Relaxed structures: Ia-3 Dy2O3(110) on F-43m GaP(110)

1 cell of Dy2O3(110) on 4 of GaP(110), with [1-11] along [1-1-1]; the film is strained by +2.8% and +2.8% in the plane and −2.1% along its normal. The learned potential PET-MAD placed the film on the substrate, for up to three pairs of terminations. DFT then relaxed up to 6 Å on each side of the interface, with the rest of the substrate held and the rest of the film rigid, and the same atoms of each slab alone.

The interface (40 Dy, 40 Ga, 60 O and 40 P atoms), relaxed in r2SCAN+rVV10:
180
Lattice="7.6854 5.4344 0 -7.6854 5.4344 0 0 0 50.4" pbc="T T F"
P -0.006 1.202 7.147
P -3.849 6.637 7.147
P -0.006 6.637 7.147
P 3.837 6.637 7.147
Ga -1.927 2.338 7.747
Ga 1.916 2.338 7.747
Ga -1.927 7.773 7.747
Ga 1.915 7.773 7.747
Ga -0.001 0.001 9.197
Ga -3.843 5.435 9.197
Ga -0.001 5.435 9.197
Ga 3.842 5.435 9.197
P -5.766 4.078 9.283
P -1.923 4.078 9.283
P 1.919 4.078 9.283
P 5.762 4.078 9.283
P -0.001 1.336 11.174
Ga -1.92 2.704 11.211
Ga 1.922 2.704 11.211
P -3.843 6.77 11.174
P -0.001 6.77 11.174
P 3.842 6.77 11.174
Ga -1.92 8.138 11.211
Ga 1.922 8.138 11.211
Ga 0 0 13.11
P -5.764 4.076 13.11
P -1.921 4.076 13.11
P 1.921 4.076 13.11
P 5.764 4.076 13.11
Ga -3.843 5.434 13.11
Ga 0 5.434 13.11
Ga 3.843 5.434 13.11
P 0 1.359 15.031
Ga -1.921 2.717 15.031
Ga 1.921 2.717 15.031
P -3.843 6.793 15.031
P 0 6.793 15.031
P 3.843 6.793 15.031
Ga -1.921 8.152 15.031
Ga 1.921 8.152 15.031
Ga 0 0 16.953
P -5.764 4.076 16.953
P -1.921 4.076 16.953
P 1.921 4.076 16.953
P 5.764 4.076 16.953
Ga -3.843 5.434 16.953
Ga 0 5.434 16.953
Ga 3.843 5.434 16.953
P 0 1.359 18.874
Ga -1.921 2.717 18.874
Ga 1.921 2.717 18.874
P -3.843 6.793 18.874
P 0 6.793 18.874
P 3.843 6.793 18.874
Ga -1.921 8.152 18.874
Ga 1.921 8.152 18.874
Ga -0.008 0.011 20.813
P -5.764 4.078 20.781
P -1.923 4.078 20.781
P 1.922 4.093 20.774
P 5.768 4.08 20.775
Ga -3.844 5.431 20.792
Ga 0 5.439 20.809
Ga 3.855 5.449 20.833
Ga 1.893 2.723 22.663
Ga -1.93 2.797 22.742
P -3.862 6.822 22.69
Ga -1.912 8.14 22.661
Ga 1.955 8.125 22.666
P -0.031 1.365 22.761
P 0.022 6.792 22.753
P 3.878 6.77 22.828
P 1.909 3.95 24.634
Ga 0.056 5.342 24.645
Ga -3.897 5.427 24.573
P -1.897 9.338 24.649
P 1.947 9.446 24.588
Ga -0.002 10.68 24.56
P -1.943 4.134 24.681
Ga 3.851 5.172 24.654
O 0.015 0.598 26.29
O -4.014 6.43 26.261
O 3.814 5.93 26.436
O 0.151 6.337 26.398
Dy 2.225 7.531 26.532
Dy -1.931 1.909 26.583
Dy -1.94 7.221 26.575
Dy 1.576 2.175 26.811
O -3.627 3.084 27.192
O -0.322 3.143 27.183
O -1.871 8.851 28.009
Dy -4.118 4.903 28.145
O 1.557 8.768 28.154
O 2.082 3.877 28.284
Dy -0.003 4.867 28.334
Dy -0.064 10.319 28.318
O -2.092 5.983 28.427
Dy 4.088 4.856 28.537
O -5.92 6.301 28.639
O 5.882 6.292 28.608
Dy -1.694 7.638 29.98
O -0.285 3.393 30.07
O -3.865 3.843 30.062
O 0.266 6.345 30.143
Dy 1.857 2.589 30.193
O 3.454 6.33 30.189
Dy 1.858 7.965 30.223
O 4.048 3.395 30.336
O -0.157 9.258 30.344
Dy -2.254 2.222 30.358
O -5.728 6.352 31.696
Dy -0.336 4.916 31.784
O -2.167 6.423 31.778
O 5.853 6.008 31.914
Dy -3.913 4.942 32.008
Dy 3.774 4.94 32.009
O 1.69 3.874 32.106
O 2.027 8.895 32.238
Dy 0.196 10.401 32.233
O -2.101 3.531 32.321
Dy 2.113 2.221 33.616
O 0.002 6.057 33.674
O 3.524 6.489 33.668
Dy -1.994 1.857 33.838
O 4.1 3.531 33.781
Dy -1.992 7.327 33.837
O -0.397 8.966 33.894
O 0.18 1.054 34.007
O -3.984 6.054 34.003
Dy 1.588 7.655 34.06
O -1.883 3.529 35.355
O 1.675 3.46 35.437
Dy 3.509 4.963 35.442
O 2.009 9.312 35.571
Dy -0.068 4.941 35.667
Dy -0.07 10.378 35.667
O 5.533 6.008 35.764
Dy -3.646 4.919 35.891
O -1.813 6.422 35.898
O 1.745 6.354 35.978
Dy -1.728 2.23 37.275
O 3.844 3.826 37.331
O -0.322 8.831 37.327
O 0.257 0.917 37.441
Dy 1.852 2.555 37.497
Dy 1.855 8.027 37.495
O -4.238 6.349 37.553
O -3.663 3.393 37.666
O -0.143 3.826 37.661
Dy -2.253 7.661 37.718
O 1.931 6.357 39.007
O 5.518 6.424 39.088
Dy -0.346 10.356 39.103
Dy -3.908 4.948 39.319
Dy 3.777 4.94 39.303
O -1.827 6.006 39.254
O 1.688 9.328 39.396
Dy 0.218 4.977 39.518
O 2.027 3.47 39.576
O -2.107 8.945 39.648
O 0.005 0.68 40.973
O -4.168 6.491 41.032
Dy 2.11 7.718 40.961
O -3.612 3.528 41.058
Dy -2.004 1.924 41.183
O -0.36 3.558 41.275
O 3.712 6.064 41.277
Dy -2.004 7.271 41.277
O 0.18 6.475 41.358
Dy 1.641 2.304 41.554
O -1.937 9.016 42.631
Dy -4.269 5.023 42.7
O 1.643 9 42.65
Dy -0.067 4.973 42.841
O 2.025 4.11 42.932
Dy -0.036 10.464 42.855
Dy 4.158 4.92 43.019
O -2.131 5.644 42.984
O -5.97 6.3 43.228
O 5.789 6.375 43.161

The strained slab of Ia-3 Dy2O3(110) alone (40 Dy and 60 O atoms), relaxed in r2SCAN+rVV10:
100
Lattice="7.6854 5.4344 0 -7.6854 5.4344 0 0 0 30.24" pbc="T T F"
O -0.097 0.571 6.715
O -4.109 6.712 6.808
Dy 2.222 7.538 6.825
O -3.654 3.385 6.876
Dy -1.956 1.834 7.008
O 0.168 6.6 6.994
Dy -1.992 7.202 7.011
O 3.681 6.06 7.084
Dy 1.498 2.07 7.162
O -0.407 3.32 7.159
Dy -4.154 4.927 8.331
O -1.906 8.896 8.29
O 1.697 8.846 8.448
O 2.026 3.819 8.584
Dy 0.013 4.9 8.559
Dy -0.085 10.313 8.615
O -2.107 5.975 8.738
Dy 4.018 4.854 8.89
O -6.007 6.304 8.965
O 5.869 6.337 8.967
O -0.302 3.383 10.34
O -3.828 3.835 10.305
Dy -1.692 7.623 10.312
Dy 1.839 2.578 10.508
O 0.266 6.337 10.454
O 3.44 6.325 10.545
Dy 1.865 7.967 10.518
Dy -2.248 2.228 10.721
O 4.037 3.356 10.673
O -0.156 9.22 10.659
O -5.719 6.333 12.006
Dy -0.327 4.897 12.094
O -2.158 6.404 12.087
O 5.862 5.989 12.223
Dy -3.904 4.923 12.318
Dy 3.783 4.921 12.318
O 1.7 3.856 12.415
O 2.036 8.876 12.548
Dy 0.206 10.382 12.543
O -2.092 3.512 12.63
Dy 2.122 2.202 13.925
O 0.012 6.038 13.984
O 3.533 6.471 13.978
Dy -1.984 1.838 14.148
O 4.11 3.512 14.091
Dy -1.983 7.308 14.147
O -0.387 8.947 14.204
O 0.19 1.036 14.316
O -3.975 6.035 14.313
Dy 1.598 7.636 14.369
O 1.685 3.442 15.746
O -1.874 3.51 15.664
Dy 3.519 4.944 15.751
O 2.018 9.293 15.881
Dy -0.059 4.922 15.976
Dy -0.061 10.359 15.977
O 5.543 5.989 16.074
Dy -3.636 4.9 16.201
O -1.804 6.403 16.207
O 1.754 6.335 16.288
Dy -1.718 2.211 17.584
O 3.854 3.808 17.641
O -0.312 8.812 17.637
O 0.266 0.898 17.751
Dy 1.861 2.537 17.807
Dy 1.864 8.008 17.805
O -4.229 6.33 17.863
O -3.654 3.374 17.975
O -0.133 3.807 17.971
Dy -2.244 7.642 18.027
O 1.941 6.338 19.317
O 5.527 6.406 19.397
Dy -0.337 10.337 19.413
Dy -3.898 4.929 19.628
Dy 3.786 4.921 19.613
O -1.818 5.987 19.564
O 1.697 9.31 19.706
Dy 0.228 4.958 19.828
O 2.036 3.451 19.886
O -2.098 8.926 19.958
O 0.014 0.661 21.283
O -4.159 6.472 21.341
Dy 2.119 7.699 21.27
O -3.603 3.509 21.367
Dy -1.994 1.905 21.492
O -0.351 3.539 21.584
O 3.721 6.045 21.587
Dy -1.995 7.252 21.586
O 0.19 6.456 21.668
Dy 1.65 2.285 21.864
O -1.928 8.997 22.941
Dy -4.26 5.004 23.01
O 1.652 8.981 22.96
O 2.034 4.091 23.242
Dy -0.058 4.954 23.15
Dy -0.027 10.446 23.164
Dy 4.167 4.901 23.329
O -2.122 5.625 23.293
O -5.961 6.281 23.538
O 5.798 6.356 23.471

The interface (40 Dy, 40 Ga, 60 O and 40 P atoms), relaxed in r2SCAN+rVV10:
180
Lattice="7.6854 5.4344 0 -7.6854 5.4344 0 0 0 50.4" pbc="T T F"
P -0.006 1.202 7.124
P -3.849 6.637 7.124
P -0.006 6.637 7.124
P 3.837 6.637 7.124
Ga -1.927 2.338 7.724
Ga 1.916 2.338 7.724
Ga -1.927 7.773 7.724
Ga 1.915 7.773 7.724
Ga -0.001 0.001 9.173
Ga -3.843 5.435 9.173
Ga -0.001 5.435 9.173
Ga 3.842 5.435 9.173
P -5.766 4.078 9.259
P -1.923 4.078 9.259
P 1.919 4.078 9.259
P 5.762 4.078 9.259
P -0.001 1.336 11.15
Ga -1.92 2.704 11.187
Ga 1.922 2.704 11.187
P -3.843 6.77 11.15
P -0.001 6.77 11.15
P 3.842 6.77 11.15
Ga -1.92 8.138 11.187
Ga 1.922 8.138 11.187
Ga 0 0 13.086
P -5.764 4.076 13.086
P -1.921 4.076 13.086
P 1.921 4.076 13.086
P 5.764 4.076 13.086
Ga -3.843 5.434 13.086
Ga 0 5.434 13.086
Ga 3.843 5.434 13.086
P 0 1.359 15.008
Ga -1.921 2.717 15.008
Ga 1.921 2.717 15.008
P -3.843 6.793 15.008
P 0 6.793 15.008
P 3.843 6.793 15.008
Ga -1.921 8.152 15.008
Ga 1.921 8.152 15.008
Ga 0 0 16.929
P -5.764 4.076 16.929
P -1.921 4.076 16.929
P 1.921 4.076 16.929
P 5.764 4.076 16.929
Ga -3.843 5.434 16.929
Ga 0 5.434 16.929
Ga 3.843 5.434 16.929
P 0 1.359 18.85
Ga -1.921 2.717 18.85
Ga 1.921 2.717 18.85
P -3.843 6.793 18.85
P 0 6.793 18.85
P 3.843 6.793 18.85
Ga -1.921 8.152 18.85
Ga 1.921 8.152 18.85
P 1.926 4.082 20.747
Ga -3.85 5.412 20.742
Ga -0.008 0.008 20.796
P -1.91 4.076 20.769
P 5.758 4.081 20.751
Ga 0.014 5.44 20.787
Ga 3.848 5.455 20.8
P 1.914 9.501 20.778
Ga -1.897 8.129 22.637
Ga -1.905 2.744 22.71
Ga 1.857 2.758 22.677
P -3.879 6.829 22.651
P 0.013 6.791 22.721
Ga 1.937 8.131 22.699
P -0.014 1.331 22.766
P 3.873 6.783 22.759
Ga -3.856 5.084 24.154
P 1.886 4.045 24.596
Ga 3.88 5.22 24.578
P -1.923 9.291 24.618
Ga -0.056 10.634 24.586
P -1.888 4.081 24.689
Ga 0.041 5.454 24.686
P 1.924 9.391 24.728
O -0.131 0.555 26.309
O 3.958 6.046 26.272
O 0.086 6.406 26.365
Dy 1.591 2.034 26.59
Dy -1.941 2.021 26.778
Dy -2.017 7.374 26.78
Dy 2.226 7.399 26.914
O 3.651 2.734 27.063
O -3.668 3.159 27.286
O -0.048 3.154 27.302
Dy 4.053 4.605 28.188
O -2.172 5.803 28.319
Dy -0.023 5.014 28.443
O -5.775 6.204 28.357
O -1.602 8.741 28.38
Dy -0.013 10.425 28.462
O 2.133 5.845 28.56
O 5.68 6.192 28.629
O 1.523 8.771 28.577
Dy -4.152 4.64 28.745
O 0.076 3.387 30.05
O 3.653 3.458 30.08
Dy -2.224 7.348 30.116
Dy 1.881 1.966 30.318
O -3.724 2.996 30.281
Dy 1.894 7.371 30.327
O -0.18 6.308 30.39
O 0.137 0.464 30.53
Dy -1.684 1.968 30.538
O -3.963 5.993 30.641
Dy 0.238 4.659 31.925
O -1.875 8.497 31.982
O 1.644 8.927 31.978
Dy -3.865 4.297 32.145
Dy 3.818 4.334 32.148
O 2.223 5.972 32.092
O 5.413 5.975 32.203
O 1.823 3.063 32.311
O -1.697 3.496 32.316
Dy -0.287 10.097 32.368
O -0.201 5.901 33.745
O -3.762 5.972 33.664
Dy 1.63 7.408 33.751
O 0.134 0.881 33.881
Dy -1.945 1.949 33.976
Dy -1.947 7.382 33.976
O -4.029 3.015 34.073
Dy 2.162 1.923 34.201
O 3.993 3.429 34.206
O -0.135 8.793 34.288
Dy -3.607 4.669 35.583
O 5.49 5.834 35.636
O 1.968 6.267 35.641
O -1.619 3.359 35.749
Dy -0.026 4.997 35.805
Dy -0.028 10.467 35.806
O 1.569 3.358 35.862
Dy 3.554 4.669 36.027
O -5.539 5.835 35.974
O -2.018 6.27 35.97
O 0.083 8.795 37.322
Dy -2.21 1.926 37.409
O -4.044 3.429 37.404
O 3.975 3.012 37.538
Dy 1.895 1.946 37.635
Dy 1.898 7.383 37.634
O -0.186 0.881 37.732
O 0.153 5.902 37.865
O 3.71 5.97 37.946
Dy -1.679 7.405 37.859
Dy 0.239 10.077 39.241
O -1.85 3.083 39.297
O 1.636 3.512 39.284
Dy -3.869 4.336 39.442
O -5.446 5.974 39.405
Dy 3.841 4.298 39.455
O -2.272 5.967 39.515
Dy -0.308 4.681 39.648
O -1.704 8.917 39.617
O 1.825 8.464 39.654
O -0.189 0.526 40.995
O 3.987 5.995 40.998
Dy 1.66 2.014 41.081
O 0.1 6.34 41.23
Dy -1.927 1.986 41.357
O 3.651 3.049 41.38
Dy -2.01 7.41 41.408
O -3.696 3.463 41.523
Dy 2.144 7.38 41.643
O -0.105 3.409 41.676
Dy 4.177 4.799 42.825
O -1.608 8.975 42.829
O -5.704 6.264 42.897
Dy -0.018 5.102 42.969
O -2.177 5.704 42.997
Dy -0.054 10.465 42.97
Dy -4.234 4.786 43.145
O 1.653 8.928 43.101
O 2.096 5.584 43.181
O 5.771 6.3 43.253

The strained slab of Ia-3 Dy2O3(110) alone (40 Dy and 60 O atoms), relaxed in r2SCAN+rVV10:
100
Lattice="7.6854 5.4344 0 -7.6854 5.4344 0 0 0 30.24" pbc="T T F"
O 3.959 6.009 6.714
O -0.127 0.496 6.784
Dy 1.512 1.949 6.932
O 3.642 2.773 7.046
O 0.123 6.664 6.983
Dy -1.982 1.839 7.101
Dy -1.943 7.342 7.118
O -3.651 3.306 7.309
O -0.066 3.278 7.347
Dy 2.256 7.285 7.261
Dy 4.031 4.571 8.396
O -2.194 5.842 8.582
Dy -0.014 5.049 8.675
O -5.743 6.242 8.666
O -1.657 8.749 8.678
Dy -0.011 10.387 8.765
O 2.154 5.822 8.909
O 1.6 8.784 8.884
Dy -4.137 4.594 8.989
O 5.664 6.187 8.967
O 0.087 3.361 10.296
O 3.641 3.409 10.368
Dy -2.24 7.338 10.422
O -3.703 2.986 10.536
Dy 1.891 1.943 10.639
Dy 1.891 7.361 10.625
O -0.186 6.3 10.683
O 0.146 0.454 10.843
Dy -1.667 1.954 10.838
O -3.95 5.958 10.924
Dy 0.239 4.647 12.214
O -1.875 8.486 12.271
O 1.645 8.915 12.267
Dy -3.864 4.285 12.435
Dy 3.819 4.322 12.437
O 2.223 5.96 12.381
O 5.414 5.963 12.493
O 1.824 3.052 12.601
O -1.697 3.484 12.605
Dy -0.287 10.086 12.658
O -0.201 5.889 14.034
O -3.762 5.96 13.953
Dy 1.631 7.396 14.041
O 0.134 0.87 14.17
Dy -1.945 1.938 14.265
Dy -1.947 7.37 14.265
O -4.029 3.003 14.362
Dy 2.163 1.911 14.49
O 3.993 3.417 14.495
O -0.135 8.781 14.578
Dy -3.606 4.657 15.872
O 5.49 5.822 15.925
O 1.969 6.255 15.931
O -1.619 3.347 16.038
Dy -0.026 4.985 16.094
Dy -0.027 10.455 16.095
O 1.57 3.346 16.151
Dy 3.555 4.657 16.317
O -5.539 5.823 16.263
O -2.018 6.258 16.26
O 0.084 8.783 17.611
Dy -2.209 1.915 17.699
O -4.043 3.417 17.694
O 3.976 3 17.828
Dy 1.896 1.934 17.924
Dy 1.899 7.371 17.924
O -0.186 0.87 18.021
Dy -1.679 7.393 18.148
O 0.154 5.89 18.155
O 3.711 5.958 18.235
Dy 0.239 10.065 19.531
O -1.85 3.072 19.586
O 1.637 3.5 19.573
Dy -3.869 4.324 19.732
Dy 3.841 4.286 19.745
O -5.445 5.962 19.694
O -2.272 5.955 19.805
Dy -0.308 4.669 19.938
O 1.825 8.452 19.943
O -1.704 8.905 19.906
O -0.188 0.515 21.284
O 3.987 5.984 21.288
Dy 1.661 2.002 21.371
O 0.1 6.328 21.519
Dy -1.926 1.974 21.646
O 3.652 3.038 21.669
Dy -2.009 7.398 21.697
O -3.695 3.451 21.812
Dy 2.144 7.368 21.932
O -0.104 3.397 21.966
Dy 4.178 4.787 23.115
O -1.607 8.963 23.119
O -5.703 6.253 23.187
Dy -0.017 5.09 23.258
O -2.176 5.692 23.286
Dy -0.054 10.453 23.259
Dy -4.234 4.774 23.434
O 1.653 8.916 23.391
O 2.096 5.572 23.47
O 5.771 6.288 23.542
